Relaxed surfaces of HfZr3N2 (Amm2)

Miller indices refer to the conventional cell with roughly a = 3.3 Å, b = 7.6 Å, c = 7.6 Å. A slab's termination, or an adsorbate's site, needn't be the most stable one. Unless it was free, the lattice is the bulk crystal's, which may come from another functional.

A (001) slab (3 Hf, 6 N and 9 Zr atoms), relaxed in RPBE with the first 11 atoms held:
18
Lattice="3.3126 0 0 0 7.7134 0 0 0 25.793" pbc="T T F"
Hf 0 0 6.41
N 1.656 0 7.805
Zr 1.656 2.319 7.801
N 0 3.857 7.77
Zr 1.656 5.394 7.801
Zr 0 0 9.382
Hf 0 3.857 10.082
Zr 1.656 1.571 11.645
N 1.656 3.857 11.616
Zr 1.656 6.142 11.645
N 0 0 11.66
Zr 0 3.857 13.19
Hf 0 0 13.911
N 1.656 0 15.431
Zr 1.656 2.315 15.482
N 0 3.857 15.528
Zr 1.656 5.398 15.482
Zr 0 0 16.882

A (001) slab with H added as an adsorbate (1 H, 6 Hf, 12 N and 18 Zr atoms), relaxed in RPBE with the first 22 atoms held:
37
Lattice="6.6251 0 0 0 7.7134 0 0 0 25.793" pbc="T T F"
Zr 0 0 6.405
Zr 3.313 0 6.405
N 0 3.857 7.749
N 3.313 3.857 7.749
Zr 1.656 2.315 7.801
Zr 4.969 2.315 7.801
Zr 1.656 5.398 7.801
Zr 4.969 5.398 7.801
N 1.656 0 7.859
N 4.969 0 7.859
Hf 0 0 9.378
Hf 3.313 0 9.378
Zr 0 3.857 10.082
Zr 3.313 3.857 10.082
N 0 0 11.633
N 3.313 0 11.633
Zr 1.656 1.571 11.648
Zr 4.969 1.571 11.648
Zr 1.656 6.142 11.648
Zr 4.969 6.142 11.648
N 1.656 3.857 11.677
N 4.969 3.857 11.677
Hf 3.317 3.857 13.191
Hf 6.621 3.857 13.191
Zr 0.006 0 13.909
Zr 3.306 0 13.909
Zr 4.969 2.327 15.442
Zr 4.969 5.386 15.442
N 1.656 0 15.49
N 4.969 0 15.489
Zr 1.656 2.311 15.486
N 0.001 3.857 15.504
N 3.312 3.857 15.504
Zr 1.656 5.402 15.486
Hf 3.355 0 16.904
Hf 6.583 0 16.904
H 4.969 0 18.179

A (001) slab with H added as an adsorbate (1 H, 6 Hf, 12 N and 18 Zr atoms), relaxed in RPBE with the first 22 atoms held:
37
Lattice="6.6251 0 0 0 7.7134 0 0 0 25.793" pbc="T T F"
Hf 0 0 6.41
Hf 3.313 0 6.41
N 1.656 0 7.805
N 4.969 0 7.805
Zr 1.656 2.319 7.801
Zr 4.969 2.319 7.801
N 0 3.857 7.77
N 3.313 3.857 7.77
Zr 1.656 5.394 7.801
Zr 4.969 5.394 7.801
Zr 0 0 9.382
Zr 3.313 0 9.382
Hf 0 3.857 10.082
Hf 3.313 3.857 10.082
Zr 1.656 1.571 11.645
Zr 4.969 1.571 11.645
N 1.656 3.857 11.616
N 4.969 3.857 11.616
Zr 1.656 6.142 11.645
Zr 4.969 6.142 11.645
N 0 0 11.66
N 3.313 0 11.66
Zr 0.003 3.857 13.189
Zr 3.309 3.857 13.189
Hf 3.318 0 13.914
Hf 6.62 0 13.914
N 1.656 0 15.432
N 4.969 0 15.429
Zr 1.656 2.323 15.441
Zr 1.656 5.39 15.441
Zr 4.969 2.307 15.479
N 3.316 3.857 15.522
N 6.622 3.857 15.522
Zr 4.969 5.407 15.479
Zr 0.054 0 16.914
Zr 3.258 0 16.914
H 1.656 0 18.234

A (010) slab (3 Hf, 6 N and 9 Zr atoms), relaxed in RPBE:
18
Lattice="3.3126 0 0 0 7.6644 0 0 0 25.8563" pbc="T T F"
Zr 1.656 3.816 7.66
N 1.656 0.035 9
Zr 0 6.134 9.046
Hf 0 1.531 9.078
N 0 3.822 9.1
Zr 1.656 3.84 10.645
Zr 1.656 7.654 11.367
Zr 0 2.26 12.928
N 1.656 3.855 12.928
Hf 0 5.394 12.928
N 0 7.641 12.928
Zr 1.656 7.654 14.489
Zr 1.656 3.84 15.211
Hf 0 1.531 16.779
N 0 3.822 16.756
Zr 0 6.134 16.811
N 1.656 0.035 16.856
Zr 1.656 3.816 18.196

A (010) slab with H added as an adsorbate (1 H, 6 Hf, 12 N and 18 Zr atoms), relaxed in RPBE with the first 22 atoms held:
37
Lattice="6.6251 0 0 0 7.6644 0 0 0 25.8563" pbc="T T F"
Zr 1.656 3.816 6.41
Zr 4.969 3.816 6.41
N 1.656 0.035 7.75
N 4.969 0.035 7.75
Hf 0 1.531 7.828
Hf 3.313 1.531 7.828
Zr 0 6.134 7.796
Zr 3.313 6.134 7.796
N 0 3.822 7.85
N 3.313 3.822 7.85
Zr 1.656 3.84 9.395
Zr 4.969 3.84 9.395
Zr 1.656 7.654 10.117
Zr 4.969 7.654 10.117
Zr 0 2.26 11.678
Zr 3.313 2.26 11.678
N 1.656 3.855 11.678
N 4.969 3.855 11.678
Hf 0 5.394 11.678
Hf 3.313 5.394 11.678
N 0 7.641 11.678
N 3.313 7.641 11.678
Zr 1.653 7.654 13.236
Zr 4.972 7.654 13.236
Zr 1.662 3.839 13.963
Zr 4.963 3.839 13.963
Hf 0 1.523 15.485
Hf 3.313 1.54 15.53
N 0 3.82 15.507
N 3.313 3.818 15.506
Zr 0 6.14 15.514
N 1.658 0.037 15.597
N 4.967 0.037 15.597
Zr 3.313 6.123 15.557
Zr 1.604 3.816 16.978
Zr 5.021 3.816 16.978
H 0 3.862 18.296

A (010) slab with H added as an adsorbate (1 H, 6 Hf, 12 N and 18 Zr atoms), relaxed in RPBE with the first 22 atoms held:
37
Lattice="6.6251 0 0 0 7.6644 0 0 0 25.8563" pbc="T T F"
Zr 1.656 3.816 6.41
Zr 4.969 3.816 6.41
N 1.656 0.035 7.75
N 4.969 0.035 7.75
Hf 0 1.531 7.828
Hf 3.313 1.531 7.828
Zr 0 6.134 7.796
Zr 3.313 6.134 7.796
N 0 3.822 7.85
N 3.313 3.822 7.85
Zr 1.656 3.84 9.395
Zr 4.969 3.84 9.395
Zr 1.656 7.654 10.117
Zr 4.969 7.654 10.117
Zr 0 2.26 11.678
Zr 3.313 2.26 11.678
N 1.656 3.855 11.678
N 4.969 3.855 11.678
Hf 0 5.394 11.678
Hf 3.313 5.394 11.678
N 0 7.641 11.678
N 3.313 7.641 11.678
Zr 1.654 7.646 13.239
Zr 4.971 7.646 13.239
Zr 1.665 3.861 13.956
Zr 4.96 3.861 13.956
Hf 0 1.563 15.518
Hf 3.312 1.553 15.478
N 0 3.847 15.474
N 3.312 3.858 15.541
N 1.659 0.047 15.609
N 4.966 0.048 15.609
Zr 0 6.152 15.586
Zr 3.313 6.165 15.577
Zr 1.634 3.785 16.945
Zr 4.99 3.784 16.946
H 0 2.495 17.59

A (013) slab (8 Hf, 16 N and 24 Zr atoms), relaxed in RPBE with the first 22 atoms held:
48
Lattice="6.6251 0 0 0 12.1882 0 0 0 24.7009" pbc="T T F"
Zr 1.656 8.286 10.671
Zr 4.969 8.286 10.671
Hf 0 1.742 10.894
Hf 3.313 1.742 10.894
N 0 9.773 11.179
N 3.313 9.773 11.179
Zr 0 5.624 11.439
Zr 3.313 5.624 11.439
Zr 1.656 11.27 11.659
Zr 4.969 11.27 11.659
N 1.656 1.26 12.35
N 4.969 1.26 12.35
Zr 1.656 3.42 13.096
Zr 4.969 3.42 13.096
Hf 0 9.064 13.32
Hf 3.313 9.064 13.32
N 0 4.907 13.604
N 3.313 4.907 13.604
Zr 0 0.758 13.864
Zr 3.313 0.758 13.864
Zr 1.656 6.404 14.084
Zr 4.969 6.404 14.084
N 1.656 11.057 7.977
Zr 1.656 0.876 8.385
Zr 4.969 0.898 8.462
N 3.339 2.334 8.63
N 6.599 2.334 8.63
Hf 0.004 6.641 8.586
Hf 3.309 6.641 8.586
Zr 0.037 10.187 8.916
Zr 3.276 10.187 8.916
Zr 1.656 3.88 9.173
Zr 4.969 3.89 9.158
N 1.656 6.113 9.881
N 4.969 6.12 9.877
N 1.656 8.59 14.82
N 4.969 8.597 14.818
Zr 1.656 10.795 15.581
Zr 4.969 10.806 15.572
Hf 3.347 4.458 15.812
Hf 6.591 4.458 15.812
N 0.025 0.154 16.147
N 3.288 0.154 16.147
Zr 3.315 8.045 16.172
Zr 6.623 8.045 16.172
Zr 1.656 1.588 16.314
Zr 4.969 1.617 16.389
N 4.969 3.638 16.777

A (013) slab (8 Hf, 16 N and 24 Zr atoms), relaxed in RPBE with the first 25 atoms held:
48
Lattice="6.6251 0 0 0 12.1882 0 0 0 24.7009" pbc="T T F"
N 1.656 11.057 6.727
Zr 1.656 0.876 7.135
Zr 4.969 0.898 7.212
Hf 0.004 6.641 7.336
Hf 3.309 6.641 7.336
N 3.339 2.334 7.38
N 6.599 2.334 7.38
Zr 0.037 10.187 7.666
Zr 3.276 10.187 7.666
Zr 1.656 3.88 7.923
Zr 4.969 3.89 7.908
N 1.656 6.113 8.631
N 4.969 6.12 8.627
Zr 1.656 8.286 9.421
Zr 4.969 8.286 9.421
Hf 0 1.742 9.644
Hf 3.313 1.742 9.644
N 0 9.773 9.929
N 3.313 9.773 9.929
Zr 0 5.624 10.189
Zr 3.313 5.624 10.189
Zr 1.656 11.27 10.409
Zr 4.969 11.27 10.409
N 1.656 1.26 11.1
N 4.969 1.26 11.1
Zr 4.969 3.414 11.929
Zr 1.656 3.404 11.978
Hf 0.002 9.199 12.124
Hf 3.311 9.199 12.124
N 0.003 4.93 12.371
N 3.31 4.93 12.371
Zr 3.315 0.666 12.577
Zr 6.623 0.666 12.577
Zr 1.656 6.511 12.715
Zr 4.969 6.52 12.72
N 1.656 8.658 13.583
N 4.969 8.665 13.587
Zr 1.656 10.84 14.414
Zr 4.969 10.847 14.398
Hf 3.327 4.642 14.569
Hf 6.611 4.642 14.569
N 0.026 0.244 14.913
N 3.286 0.244 14.913
Zr 0.003 8.059 14.922
Zr 3.31 8.059 14.922
Zr 1.656 1.681 14.994
Zr 4.969 1.699 15.061
N 4.969 3.735 15.403

A (013) slab (8 Hf, 16 N and 24 Zr atoms), relaxed in RPBE with the first 25 atoms held:
48
Lattice="6.6251 0 0 0 12.1882 0 0 0 24.7009" pbc="T T F"
N 4.969 3.638 6.674
Zr 1.656 1.588 7.137
Zr 4.969 1.617 7.062
N 0.025 0.154 7.304
N 3.288 0.154 7.304
Zr 3.315 8.045 7.279
Zr 6.623 8.045 7.279
Hf 3.347 4.458 7.639
Hf 6.591 4.458 7.639
Zr 1.656 10.795 7.87
Zr 4.969 10.806 7.879
N 1.656 8.59 8.631
N 4.969 8.597 8.633
Zr 1.656 6.404 9.367
Zr 4.969 6.404 9.367
Zr 0 0.758 9.587
Zr 3.313 0.758 9.587
N 0 4.907 9.847
N 3.313 4.907 9.847
Hf 0 9.064 10.131
Hf 3.313 9.064 10.131
Zr 1.656 3.42 10.355
Zr 4.969 3.42 10.355
N 1.656 1.26 11.1
N 4.969 1.26 11.1
Zr 1.656 11.275 11.89
Zr 4.969 11.282 11.947
Zr 0 5.477 12.063
Zr 3.313 5.477 12.063
N 3.318 9.75 12.289
N 6.62 9.75 12.289
Hf 0.001 1.836 12.527
Hf 3.312 1.836 12.527
Zr 1.656 8.18 12.669
Zr 4.969 8.187 12.66
N 1.656 6.045 13.582
N 4.969 6.051 13.578
Zr 1.656 3.841 14.359
Zr 4.969 3.847 14.38
Zr 0.021 10.01 14.55
Zr 3.292 10.01 14.55
N 3.339 2.251 14.843
N 6.599 2.251 14.843
Zr 4.969 0.811 14.928
Hf 3.314 6.627 14.862
Hf 6.624 6.627 14.862
Zr 1.656 0.796 14.996
N 1.656 10.961 15.368

A (013) slab with H added as an adsorbate (1 H, 8 Hf, 16 N and 24 Zr atoms), relaxed in RPBE with the first 25 atoms held:
49
Lattice="6.6251 0 0 0 12.1882 0 0 0 24.7009" pbc="T T F"
N 4.969 3.638 6.674
Zr 1.656 1.588 7.137
Zr 4.969 1.617 7.062
N 0.025 0.154 7.304
N 3.288 0.154 7.304
Zr 3.315 8.045 7.279
Zr 6.623 8.045 7.279
Hf 3.347 4.458 7.639
Hf 6.591 4.458 7.639
Zr 1.656 10.795 7.87
Zr 4.969 10.806 7.879
N 1.656 8.59 8.631
N 4.969 8.597 8.633
Zr 1.656 6.404 9.367
Zr 4.969 6.404 9.367
Zr 0 0.758 9.587
Zr 3.313 0.758 9.587
N 0 4.907 9.847
N 3.313 4.907 9.847
Hf 0 9.064 10.131
Hf 3.313 9.064 10.131
Zr 1.656 3.42 10.355
Zr 4.969 3.42 10.355
N 1.656 1.26 11.1
N 4.969 1.26 11.1
Zr 1.656 11.278 11.875
Zr 4.969 11.284 11.935
Zr 3.317 5.492 12.063
Zr 6.621 5.492 12.063
N 3.318 9.752 12.285
N 6.62 9.752 12.285
Hf 0.004 1.835 12.526
Hf 3.309 1.836 12.526
Zr 1.656 8.185 12.664
Zr 4.969 8.186 12.689
N 1.656 6.037 13.571
N 4.968 6.065 13.585
Zr 1.656 3.817 14.31
Zr 4.969 3.867 14.351
Zr 0.024 10.046 14.534
Zr 3.289 10.046 14.534
N 3.339 2.262 14.837
N 6.598 2.263 14.837
Zr 4.969 0.832 14.93
Hf 0.059 6.635 14.899
Hf 3.253 6.635 14.899
Zr 1.656 0.808 15.001
N 1.656 10.969 15.389
H 1.656 6.654 16.186

A (013) slab with H added as an adsorbate (1 H, 8 Hf, 16 N and 24 Zr atoms), relaxed in RPBE with the first 25 atoms held:
49
Lattice="6.6251 0 0 0 12.1882 0 0 0 24.7009" pbc="T T F"
N 4.969 3.638 6.674
Zr 1.656 1.588 7.137
Zr 4.969 1.617 7.062
N 0.025 0.154 7.304
N 3.288 0.154 7.304
Zr 3.315 8.045 7.279
Zr 6.623 8.045 7.279
Hf 3.347 4.458 7.639
Hf 6.591 4.458 7.639
Zr 1.656 10.795 7.87
Zr 4.969 10.806 7.879
N 1.656 8.59 8.631
N 4.969 8.597 8.633
Zr 1.656 6.404 9.367
Zr 4.969 6.404 9.367
Zr 0 0.758 9.587
Zr 3.313 0.758 9.587
N 0 4.907 9.847
N 3.313 4.907 9.847
Hf 0 9.064 10.131
Hf 3.313 9.064 10.131
Zr 1.656 3.42 10.355
Zr 4.969 3.42 10.355
N 1.656 1.26 11.1
N 4.969 1.26 11.1
Zr 1.655 11.274 11.891
Zr 4.967 11.278 11.94
Zr 3.314 5.465 12.06
Zr 6.624 5.458 12.074
N 3.318 9.75 12.288
N 6.619 9.743 12.287
Hf 3.312 1.842 12.529
Hf 6.624 1.823 12.513
Zr 4.964 8.174 12.647
Zr 1.661 8.17 12.669
N 1.663 6.029 13.598
N 4.962 6.034 13.592
Zr 1.669 3.841 14.395
Zr 4.957 3.839 14.421
Zr 0.01 10.007 14.549
Zr 3.295 10.03 14.549
N 3.343 2.187 14.841
N 6.599 2.257 14.816
Zr 4.973 0.781 14.903
Hf 6.622 6.63 14.86
Hf 3.321 6.672 14.855
Zr 1.652 0.784 14.991
N 1.644 10.954 15.364
H 3.312 4.755 15.475
